Relaxed structures from a DFT study of an O vacancy near the interface of Al2O3 on cation-terminated In0.5Ga0.5As(001)

They can include metastable forms and reference structures, such as a clean host or a free molecule. Learned potentials proposed many of the starting structures, and made any amorphous part.

A reaction's end (Al58As48Ga28H3In28O97, charge +1), relaxed in r2SCAN:
262
Lattice="11.849 0 0 0 11.7451 0 0.4268 0.5867 31.418" pbc="T T T"
In 6.545 5.627 0.033
In 0.484 0.104 0.079
Ga 9.104 3.128 0.109
O 7.881 10.582 0.144
Ga 2.68 3.309 0.251
In 11.444 6.606 0.287
In 6.145 0.062 0.466
Ga 2.928 9.172 0.869
Ga 8.989 9.273 0.864
As 4.393 4.75 1.518
As 7.656 1.816 1.666
As 10.264 4.715 1.667
As 1.692 1.675 1.838
As 1.559 7.478 1.84
As 7.544 7.473 1.758
As 10.559 10.786 1.893
As 4.433 10.642 2.017
In 0.059 3.23 3.125
In 5.932 3.28 3.081
Ga 9.033 0.379 3.229
Ga 3.115 6.094 3.193
Ga 8.895 6.083 3.252
In 6.011 8.975 3.289
In 0.095 9.127 3.325
Ga 3.018 0.361 3.406
As 1.694 4.654 4.636
As 7.644 10.559 4.627
As 4.468 1.82 4.726
As 10.315 1.859 4.719
As 7.526 4.645 4.699
As 4.34 7.611 4.735
As 10.303 7.59 4.681
As 1.693 10.566 4.802
In 6.045 0.266 6.132
In 0.103 6.147 6.118
Ga 8.965 9.098 6.13
In 11.895 0.334 6.164
Ga 3.042 3.243 6.157
Ga 8.927 3.249 6.186
In 5.982 6.159 6.169
Ga 3.035 9.101 6.231
As 1.671 1.787 7.629
As 7.592 1.755 7.647
As 4.378 4.706 7.642
As 10.322 4.716 7.619
As 1.652 7.625 7.647
As 7.583 7.66 7.615
As 4.422 10.587 7.64
As 10.306 10.577 7.613
Ga 3.035 0.314 9.077
Ga 8.96 0.29 9.095
In 5.983 3.237 9.09
In 11.908 3.243 9.098
Ga 3.024 6.17 9.095
Ga 8.961 6.197 9.062
In 5.993 9.111 9.113
In 11.89 9.111 9.083
As 7.58 4.747 10.533
As 1.637 10.602 10.532
As 4.387 1.78 10.566
As 10.32 1.761 10.574
As 1.641 4.74 10.567
As 4.392 7.62 10.571
As 10.313 7.633 10.571
As 7.595 10.578 10.577
Ga 2.981 9.104 11.948
In 6.03 0.351 12.021
Ga 3.009 3.267 11.985
Ga 8.946 3.284 11.97
Ga 8.939 9.085 12.021
In 11.914 0.297 12.061
In 6.014 6.191 12.066
In 11.915 6.197 12.071
As 4.374 10.559 13.355
As 1.637 1.86 13.483
As 7.616 1.867 13.482
As 4.378 4.7 13.487
As 10.295 4.705 13.506
As 1.638 7.718 13.529
As 10.281 10.541 13.495
As 7.619 7.641 13.575
Ga 3.05 0.309 14.748
Ga 8.97 0.353 14.888
Ga 3.01 6.188 14.896
In 5.958 9.194 14.891
In 11.837 3.249 15.024
In 5.961 3.252 14.984
Ga 8.973 6.116 15.046
In 11.786 9.063 15.047
As 1.594 10.748 16.226
As 7.411 10.856 16.3
As 4.462 1.551 16.354
As 1.568 4.853 16.392
As 4.478 7.593 16.362
As 10.367 1.623 16.503
As 7.629 4.594 16.553
As 10.309 7.541 16.66
Ga 2.881 3.067 17.372
Ga 2.889 9.079 17.387
Ga 8.723 9.239 17.509
In 6.445 6.563 17.777
In 0.455 0.566 18.028
Ga 8.909 2.872 18.021
H 5.174 3.601 17.999
O 1.573 7.969 18.181
In 6.093 0.457 18.322
In 0.299 6.285 18.301
O 4.364 3.979 18.374
O 7.351 8.3 18.407
O 1.688 2.225 18.573
O 7.886 1.545 18.938
H 9.688 3.779 19.014
O 2.85 10.037 19.084
O 8.788 10.247 19.153
O 4.264 0.828 19.624
Al 1.417 8.998 19.59
O 5.75 10.394 19.703
O 0.867 4.703 19.758
Al 4.572 5.025 19.83
O 6.038 6.052 19.764
Al 7.241 9.402 19.812
O 11.575 9.361 19.875
O 11.747 11.796 19.949
Al 1.262 3.024 20.081
Al 10.27 10.671 20.143
Al 4.031 10.867 20.146
O 11.679 6.943 20.426
Al 8.1 1.368 20.761
O 11.582 2.55 20.824
Al 4.472 2.122 20.856
Al 3.169 6.692 20.942
O 2.296 8.208 20.91
O 6.349 1.901 20.975
O 9.687 0.506 21.117
O 2.753 3.002 21.126
O 5.107 3.865 21.053
Al 0.436 5.547 21.234
O 7.225 8.281 21.224
Al 6.244 6.767 21.396
Al 11.032 8.355 21.351
O 9.645 9.571 21.436
O 8.613 3.048 21.458
Al 11.515 0.871 21.642
O 3.186 10.563 21.765
Al 10.344 3.266 21.937
Al 6.806 3.602 21.854
O 7.491 11.741 21.937
O 2.072 5.687 22.042
O 4.582 6.952 22.03
O 10.971 4.904 22.23
O 4.38 1.017 22.304
O 6.971 5.403 22.307
O 1.339 0.936 22.385
Al 2.214 9.162 22.424
Al 2.889 4.111 22.549
O 9.932 7.396 22.485
Al 8.533 8.553 22.517
O 0.405 8.995 22.544
Al 6.119 0.918 22.63
Al 9.094 11.413 22.828
Al 2.874 11.963 22.939
O 10.966 11.405 23.01
O 11.057 2.268 23.226
O 6.602 2.613 23.321
Al 10.308 6.028 23.502
O 4.197 4.706 23.566
O 1.541 3.727 23.664
O 2.909 8.085 23.652
O 8.645 9.907 23.722
Al 1.078 2.006 23.828
Al 3.827 6.545 23.762
O 7.615 7.636 23.819
Al 11.879 10.191 23.823
O 8.908 1.117 23.944
Al 7.339 5.918 23.996
O 1.889 10.365 24.036
O 8.994 5.128 24.223
O 2.803 1.285 24.396
O 6.286 12.122 24.391
O 11.778 6.352 24.455
Al 7.399 1.733 24.598
Al 1.17 5.099 24.789
O 5.265 6.728 24.754
Al 10.344 1.652 24.921
Al 8.199 8.883 25.117
Al 2.461 8.99 25.102
Al 5.04 4.692 25.212
O 6.819 4.746 25.21
O 2.689 5.85 25.221
O 11.081 9.538 25.243
O 12.109 1.409 25.253
O 6.383 9.488 25.391
O 9.503 7.528 25.545
Al 8.558 4.111 25.713
Al 11.441 7.761 25.718
O 10.273 3.336 25.782
Al 3.725 1.466 25.907
O 4.625 3.051 25.939
Al 5.426 8.101 25.898
Al 6.126 11.174 25.879
O 7.868 2.486 26.065
O 1.296 8.298 26.195
O 3.774 8.736 26.223
O 9.774 12.216 26.291
O 1.05 4.291 26.355
O 4.61 11.791 26.518
O 8.621 9.663 26.701
Al 10.314 10.483 26.709
Al 0.769 1.029 26.868
O 4.56 5.356 26.921
Al 2.658 5.077 27.043
O 2.422 1.481 27.142
Al 11.424 3.645 27.124
Al 9.407 6.63 27.064
O 11.173 6.562 27.064
O 6.604 7.434 27.085
O 12.133 11.151 27.075
O 8.751 5.019 27.249
O 6.981 12.017 27.226
Al 8.487 1.251 27.389
Al 2.637 8.082 27.609
Al 4.894 3.655 27.722
O 11.567 2.046 27.886
O 1.946 6.438 27.974
Al 7.653 8.809 28.047
Al 5.626 6.313 28.148
O 3.144 3.795 28.227
O 10.845 9.431 28.216
O 4.947 2.074 28.435
O 4.192 7.544 28.424
O 6.077 9.686 28.435
Al 5.446 12.089 28.362
O 8.819 2.652 28.537
O 6.298 4.597 28.477
Al 12.139 6.19 28.466
O 8.891 7.44 28.476
Al 0.388 10.392 28.635
Al 8.039 4.205 28.73
O 11.755 4.483 28.711
O 1.991 9.508 28.692
Al 3.114 1.947 28.774
O 9.257 12.034 28.843
O 3.743 11.892 29.148
Al 10.589 1.38 29.254
Al 5.216 8.553 29.444
Al 10.012 8.459 29.472
O 8.454 9.483 29.527
O 11.466 7.182 29.689
O 11.776 11.748 29.733
O 6.216 7.105 29.753
Al 3.05 10.465 29.769
Al 8.088 11.14 29.803
O 6.534 12.011 29.842
O 1.738 2.119 29.923
Al 0.652 3.522 30.042
O 8.346 4.742 30.44
O 10.907 2.658 30.585
O 4.205 9.375 30.596
H 4.142 3.232 30.701
O 1.509 4.647 31.071
O 10.47 8.805 31.191
O 2.155 10.771 31.249

A reaction's end (Al58As48Ga28H3In28O97, charge +1), relaxed in r2SCAN:
262
Lattice="11.849 0 0 0 11.7451 0 0.4268 0.5867 31.418" pbc="T T T"
In 6.538 5.634 0.032
In 0.466 0.116 0.071
Ga 9.107 3.137 0.109
O 7.892 10.605 0.134
Ga 2.676 3.307 0.243
In 11.432 6.624 0.276
In 6.144 0.071 0.457
Ga 2.924 9.181 0.87
Ga 8.989 9.289 0.861
As 4.398 4.742 1.518
As 7.663 1.816 1.664
As 10.276 4.719 1.663
As 1.697 1.672 1.832
As 1.562 7.473 1.83
As 7.554 7.475 1.752
As 10.566 10.787 1.897
As 4.444 10.638 2.013
In 0.072 3.231 3.122
In 5.943 3.277 3.081
Ga 9.04 0.377 3.231
Ga 3.124 6.089 3.188
Ga 8.907 6.081 3.247
In 6.023 8.972 3.288
In 0.106 9.121 3.322
Ga 3.029 0.357 3.399
As 1.714 4.644 4.637
As 7.661 10.549 4.629
As 4.485 1.808 4.723
As 10.334 1.851 4.716
As 7.545 4.636 4.696
As 4.357 7.599 4.732
As 10.32 7.579 4.679
As 1.711 10.555 4.797
In 6.063 0.256 6.132
In 0.123 6.137 6.116
Ga 8.986 9.084 6.13
In 11.915 0.322 6.159
Ga 3.065 3.228 6.157
Ga 8.948 3.238 6.183
In 6.003 6.147 6.166
Ga 3.055 9.089 6.228
As 7.62 1.736 7.646
As 1.698 1.765 7.628
As 4.412 4.684 7.642
As 10.351 4.697 7.617
As 1.68 7.607 7.647
As 7.611 7.638 7.616
As 4.448 10.567 7.639
As 10.335 10.557 7.612
Ga 3.063 0.289 9.078
Ga 8.99 0.269 9.092
In 6.019 3.217 9.097
In 11.938 3.221 9.095
Ga 3.056 6.146 9.09
Ga 8.993 6.173 9.062
In 6.021 9.09 9.11
In 11.921 9.091 9.085
As 7.631 4.714 10.543
As 1.674 10.57 10.539
As 10.358 1.732 10.571
As 4.42 1.752 10.565
As 1.681 4.709 10.561
As 4.43 7.59 10.568
As 10.351 7.602 10.571
As 7.63 10.55 10.573
In 6.064 0.319 12.017
Ga 3.043 3.235 11.989
Ga 9.001 3.247 11.987
Ga 3.019 9.063 11.954
Ga 8.978 9.056 12.015
In 11.953 0.273 12.061
In 6.054 6.158 12.059
In 11.96 6.163 12.065
As 4.406 10.527 13.354
As 1.676 1.826 13.488
As 7.649 1.832 13.481
As 10.39 4.645 13.525
As 4.42 4.672 13.482
As 1.684 7.666 13.54
As 10.324 10.506 13.488
As 7.665 7.601 13.569
Ga 3.094 0.286 14.756
Ga 9.007 0.314 14.875
Ga 3.045 6.124 14.918
In 6.005 9.167 14.876
In 5.974 3.202 14.983
Ga 9.056 6.078 15.01
In 11.835 9.029 15.035
In 11.951 3.225 15.097
As 1.633 10.708 16.225
As 4.504 1.512 16.344
As 7.465 10.803 16.295
As 4.51 7.57 16.364
As 10.412 1.57 16.491
As 7.73 4.498 16.485
As 1.742 4.756 16.497
As 10.374 7.488 16.647
Ga 2.916 9.058 17.418
Ga 8.782 9.177 17.484
Ga 3.057 2.958 17.609
In 6.571 6.49 17.577
In 0.466 0.495 18.041
Ga 8.95 2.79 18.013
O 1.62 7.931 18.212
In 6.097 0.432 18.27
In 0.368 6.233 18.282
O 7.407 8.195 18.374
O 1.648 2.146 18.601
O 7.892 1.498 18.921
O 4.283 3.45 18.948
H 9.681 3.723 19.015
O 2.841 10.021 19.102
O 8.786 10.196 19.122
O 4.338 0.744 19.583
H 5.17 6.854 19.552
Al 1.402 8.972 19.605
Al 7.249 9.348 19.74
O 5.743 10.284 19.655
O 0.848 4.68 19.753
O 5.88 6.207 19.78
O 11.552 9.351 19.825
Al 4.375 4.91 19.89
O 11.702 11.787 19.97
Al 1.203 2.989 20.082
Al 10.242 10.669 20.128
Al 4.059 10.826 20.143
O 11.772 6.962 20.449
Al 4.428 2.27 20.585
Al 8.056 1.468 20.743
O 11.511 2.543 20.812
O 6.315 2.176 20.877
Al 3.158 6.775 21.031
O 2.304 8.282 20.965
O 9.62 0.511 21.117
O 2.663 2.997 21.111
Al 0.491 5.538 21.24
O 7.235 8.298 21.199
Al 11.042 8.359 21.33
O 4.88 4.04 21.359
O 9.647 9.566 21.412
O 8.598 3.105 21.485
Al 11.461 0.879 21.646
Al 6.238 6.873 21.591
O 3.218 10.618 21.797
Al 10.326 3.298 21.942
Al 6.739 3.671 21.893
O 7.388 11.906 21.905
O 2.128 5.683 22.04
O 4.571 7.018 22.1
O 4.343 1.191 22.16
O 11.001 4.92 22.218
O 6.993 5.444 22.3
O 1.294 0.952 22.375
Al 3.058 4.093 22.512
O 9.929 7.403 22.471
Al 8.549 8.582 22.487
O 0.372 9.056 22.518
Al 2.188 9.246 22.481
Al 6.025 1.064 22.603
Al 9.015 11.49 22.81
Al 2.905 12.108 22.824
O 10.894 11.447 23.034
O 11.041 2.308 23.234
O 6.557 2.682 23.341
Al 10.336 6.036 23.478
O 1.612 3.75 23.641
O 4.182 4.783 23.7
O 7.566 7.652 23.743
O 2.861 8.121 23.688
O 8.57 9.95 23.675
Al 1.078 2.051 23.807
Al 11.827 10.223 23.82
O 8.86 1.165 23.944
Al 3.773 6.586 23.883
Al 7.415 5.929 24.001
O 1.806 10.368 24.069
O 9.03 5.122 24.203
O 2.833 1.314 24.349
O 6.206 12.185 24.36
O 11.78 6.367 24.451
Al 7.351 1.769 24.602
Al 1.184 5.101 24.771
O 5.223 6.803 24.834
Al 10.338 1.658 24.898
Al 8.151 8.917 25.092
Al 2.401 9.037 25.136
O 12.114 1.427 25.231
O 6.85 4.804 25.22
O 11.026 9.534 25.228
Al 5.073 4.734 25.263
O 2.633 5.927 25.287
O 6.352 9.52 25.383
O 9.432 7.527 25.517
Al 8.576 4.117 25.719
Al 11.419 7.77 25.71
O 10.264 3.334 25.783
Al 6.091 11.212 25.845
Al 3.727 1.491 25.883
O 4.658 3.064 25.955
Al 5.376 8.166 25.961
O 7.844 2.513 26.066
O 1.249 8.321 26.23
O 1.039 4.295 26.341
O 3.72 8.807 26.258
O 9.761 12.226 26.264
O 4.59 11.812 26.516
O 8.595 9.678 26.682
Al 10.289 10.492 26.698
Al 0.763 1.032 26.846
O 4.549 5.362 26.947
O 2.414 1.495 27.113
Al 11.424 3.644 27.113
Al 2.634 5.098 27.057
O 11.133 6.581 27.051
Al 9.366 6.651 27.053
O 6.586 7.468 27.106
O 12.113 11.157 27.061
O 6.965 12.035 27.194
O 8.749 5.027 27.252
Al 8.476 1.26 27.369
Al 2.597 8.098 27.623
Al 4.881 3.657 27.74
O 11.564 2.047 27.873
O 1.916 6.451 28
Al 7.63 8.833 28.037
O 3.124 3.798 28.223
Al 5.617 6.325 28.158
O 10.814 9.446 28.208
O 4.175 7.561 28.409
O 6.045 9.711 28.421
Al 5.43 12.084 28.35
O 4.932 2.075 28.45
O 8.826 2.654 28.53
O 6.296 4.604 28.483
Al 12.1 6.201 28.453
O 8.863 7.458 28.469
Al 12.207 10.406 28.628
Al 8.038 4.208 28.731
O 11.743 4.489 28.699
O 1.952 9.516 28.712
Al 3.098 1.943 28.758
O 9.247 12.035 28.814
O 3.72 11.89 29.133
Al 10.569 1.398 29.237
Al 5.196 8.57 29.437
Al 9.988 8.47 29.465
O 8.427 9.495 29.522
O 11.423 7.18 29.683
O 11.752 11.76 29.728
O 6.187 7.118 29.762
Al 3.024 10.474 29.773
Al 8.087 11.156 29.797
O 6.529 12.018 29.829
O 1.728 2.12 29.913
Al 0.648 3.528 30.029
O 8.344 4.746 30.439
O 10.901 2.667 30.575
O 4.184 9.385 30.591
H 4.142 3.241 30.692
O 1.504 4.644 31.068
O 10.464 8.828 31.177
O 2.148 10.788 31.261

A reaction's end (Al58As48Ga28H3In28O97, charge +1), relaxed in r2SCAN:
262
Lattice="11.849 0 0 0 11.7451 0 0.4268 0.5867 31.418" pbc="T T T"
In 6.538 5.635 0.02
In 0.487 0.098 0.073
Ga 9.106 3.134 0.104
O 7.909 10.598 0.144
Ga 2.683 3.314 0.253
In 11.441 6.607 0.281
In 6.153 0.055 0.468
Ga 2.931 9.153 0.86
Ga 8.999 9.274 0.869
As 4.402 4.745 1.52
As 7.666 1.811 1.662
As 10.274 4.709 1.664
As 1.702 1.666 1.831
As 1.564 7.461 1.836
As 7.552 7.468 1.751
As 10.575 10.779 1.897
As 4.439 10.622 2.007
In 0.069 3.218 3.124
In 5.943 3.271 3.08
Ga 9.043 0.369 3.229
Ga 3.124 6.081 3.196
Ga 8.903 6.073 3.247
In 6.02 8.963 3.289
In 0.109 9.113 3.326
Ga 3.028 0.346 3.398
As 1.709 4.635 4.639
As 7.658 10.543 4.626
As 4.483 1.8 4.72
As 10.33 1.843 4.719
As 7.54 4.631 4.698
As 4.354 7.593 4.737
As 10.316 7.573 4.678
As 1.709 10.549 4.801
In 6.059 0.248 6.132
In 0.116 6.129 6.118
Ga 8.98 9.078 6.131
In 11.909 0.314 6.165
Ga 3.06 3.219 6.159
Ga 8.942 3.231 6.186
In 5.996 6.139 6.173
Ga 3.05 9.082 6.233
As 7.611 1.731 7.648
As 1.69 1.76 7.631
As 4.402 4.677 7.646
As 10.341 4.691 7.62
As 1.67 7.601 7.648
As 7.602 7.634 7.617
As 4.441 10.564 7.641
As 10.325 10.551 7.615
Ga 3.054 0.285 9.082
Ga 8.978 0.264 9.097
In 6.008 3.21 9.102
In 11.927 3.215 9.098
Ga 3.043 6.141 9.095
Ga 8.982 6.168 9.065
In 6.011 9.085 9.113
In 11.91 9.084 9.089
As 7.619 4.71 10.546
As 1.662 10.568 10.54
As 4.407 1.748 10.571
As 10.344 1.729 10.575
As 1.664 4.707 10.567
As 4.417 7.587 10.569
As 10.337 7.599 10.575
As 7.614 10.549 10.578
In 6.047 0.314 12.029
Ga 3.029 3.234 11.993
Ga 8.987 3.245 11.994
Ga 3.006 9.062 11.956
Ga 8.96 9.053 12.019
In 11.94 0.27 12.063
In 6.039 6.154 12.063
In 11.937 6.155 12.074
As 4.391 10.519 13.365
As 1.659 1.825 13.492
As 7.629 1.835 13.487
As 10.361 4.648 13.54
As 4.405 4.67 13.486
As 1.668 7.663 13.537
As 10.305 10.508 13.488
As 7.65 7.598 13.571
Ga 3.077 0.284 14.76
Ga 8.99 0.319 14.877
Ga 3.034 6.132 14.918
In 5.988 9.149 14.886
In 5.966 3.215 14.997
Ga 9.009 6.068 15.034
In 11.815 9.025 15.026
In 11.93 3.225 15.098
As 1.602 10.708 16.221
As 4.49 1.514 16.346
As 7.448 10.799 16.288
As 4.494 7.564 16.375
As 10.372 1.591 16.499
As 7.658 4.55 16.525
As 1.727 4.762 16.493
As 10.349 7.493 16.641
Ga 2.903 9.061 17.397
Ga 8.753 9.172 17.486
Ga 3.039 2.963 17.601
In 6.461 6.483 17.746
In 0.43 0.503 18.024
Ga 8.896 2.837 18.002
O 1.633 7.915 18.22
In 6.094 0.427 18.26
In 0.333 6.245 18.262
O 7.393 8.2 18.388
O 1.629 2.146 18.58
O 7.855 1.527 18.928
O 4.267 3.454 18.952
H 9.653 3.73 19.026
O 2.831 10.039 19.084
O 8.765 10.211 19.115
O 4.346 0.752 19.599
Al 1.387 8.994 19.576
O 0.831 4.677 19.732
H 3.404 6.013 19.694
O 5.742 10.292 19.663
O 5.983 5.969 19.77
Al 7.239 9.344 19.75
O 11.537 9.354 19.8
Al 4.635 4.859 19.868
O 11.688 11.789 19.966
Al 1.183 2.985 20.062
Al 10.222 10.674 20.117
Al 4.059 10.829 20.129
O 11.784 6.969 20.447
Al 4.386 2.27 20.602
Al 8.033 1.498 20.742
O 11.5 2.545 20.816
O 6.297 2.276 20.899
O 2.308 8.317 20.937
O 9.601 0.525 21.113
O 2.618 2.937 21.106
Al 3.122 6.837 21.132
Al 0.462 5.523 21.222
O 7.234 8.258 21.189
Al 11.033 8.365 21.317
O 4.745 4.06 21.415
Al 6.253 6.77 21.376
O 9.633 9.565 21.392
O 8.601 3.117 21.519
Al 11.459 0.875 21.636
O 3.224 10.633 21.785
O 7.364 11.961 21.912
Al 10.332 3.302 21.957
Al 6.812 3.698 21.95
O 2.138 5.641 21.964
O 4.605 6.931 21.993
O 4.337 1.216 22.181
O 10.981 4.931 22.227
O 6.965 5.463 22.344
O 1.284 0.937 22.391
Al 3.084 4.07 22.474
O 9.938 7.419 22.462
Al 8.542 8.585 22.488
O 0.378 9.073 22.491
Al 2.189 9.272 22.464
Al 6.012 1.1 22.637
Al 9.013 11.523 22.804
Al 2.903 12.112 22.823
O 10.895 11.455 23.018
O 11.05 2.322 23.247
O 6.549 2.707 23.384
Al 10.296 6.057 23.494
O 1.632 3.756 23.628
O 2.899 8.081 23.611
O 4.178 4.754 23.738
O 8.588 9.99 23.658
Al 1.075 2.061 23.805
O 7.652 7.709 23.809
Al 11.832 10.232 23.804
O 8.867 1.189 23.948
Al 3.834 6.556 23.918
Al 7.266 6.025 24.062
O 1.828 10.332 24.051
O 8.964 5.194 24.232
O 6.202 0.462 24.384
O 2.831 1.282 24.365
O 11.78 6.367 24.436
Al 7.364 1.776 24.627
O 5.359 6.858 24.713
Al 1.195 5.114 24.755
Al 10.344 1.683 24.91
Al 2.426 8.978 25.086
Al 8.213 8.954 25.089
O 12.122 1.446 25.239
Al 5.09 4.539 25.249
O 6.827 4.776 25.237
O 11.051 9.557 25.223
O 2.64 5.967 25.268
O 6.399 9.551 25.385
O 9.505 7.565 25.548
Al 8.573 4.149 25.706
Al 11.429 7.774 25.709
O 10.277 3.369 25.775
Al 3.718 1.417 25.902
Al 5.441 8.178 25.909
Al 6.113 11.221 25.865
O 4.682 2.955 25.979
O 7.869 2.529 26.079
O 1.272 8.315 26.206
O 3.757 8.747 26.192
O 9.774 0.5 26.27
O 1.071 4.296 26.324
O 4.596 11.762 26.548
O 8.624 9.703 26.69
Al 10.315 10.508 26.701
Al 0.764 1.041 26.852
O 4.568 5.318 26.871
Al 2.654 5.093 27.041
O 2.422 1.471 27.136
Al 11.445 3.663 27.104
O 11.171 6.561 27.051
Al 9.405 6.651 27.057
O 6.616 7.46 27.071
O 12.121 11.165 27.061
O 6.975 12.057 27.206
O 8.75 5.042 27.253
Al 8.491 1.275 27.381
Al 2.626 8.087 27.589
Al 4.893 3.634 27.755
O 11.571 2.062 27.871
O 1.945 6.447 27.986
Al 7.658 8.836 28.032
Al 5.637 6.313 28.108
O 3.143 3.795 28.214
O 10.843 9.443 28.208
O 4.202 7.54 28.37
O 6.064 9.697 28.412
Al 5.445 12.074 28.372
O 4.944 2.064 28.486
O 8.833 2.663 28.542
O 6.298 4.598 28.466
Al 12.133 6.202 28.458
O 8.889 7.464 28.466
Al 12.235 10.404 28.621
Al 8.045 4.215 28.725
O 11.774 4.49 28.696
O 1.984 9.51 28.678
Al 3.11 1.931 28.776
O 9.266 12.044 28.823
Al 10.59 1.403 29.241
O 3.735 11.88 29.155
Al 5.212 8.547 29.415
Al 10.011 8.472 29.467
O 8.45 9.499 29.519
O 6.207 7.099 29.73
O 11.454 7.185 29.683
O 11.778 11.761 29.72
Al 3.041 10.451 29.766
Al 8.113 11.157 29.807
O 6.546 12 29.84
O 1.739 2.122 29.92
Al 0.659 3.53 30.036
O 8.345 4.749 30.436
O 10.912 2.671 30.576
O 4.194 9.35 30.576
H 4.143 3.248 30.695
O 1.513 4.651 31.07
O 10.473 8.813 31.184
O 2.151 10.755 31.248
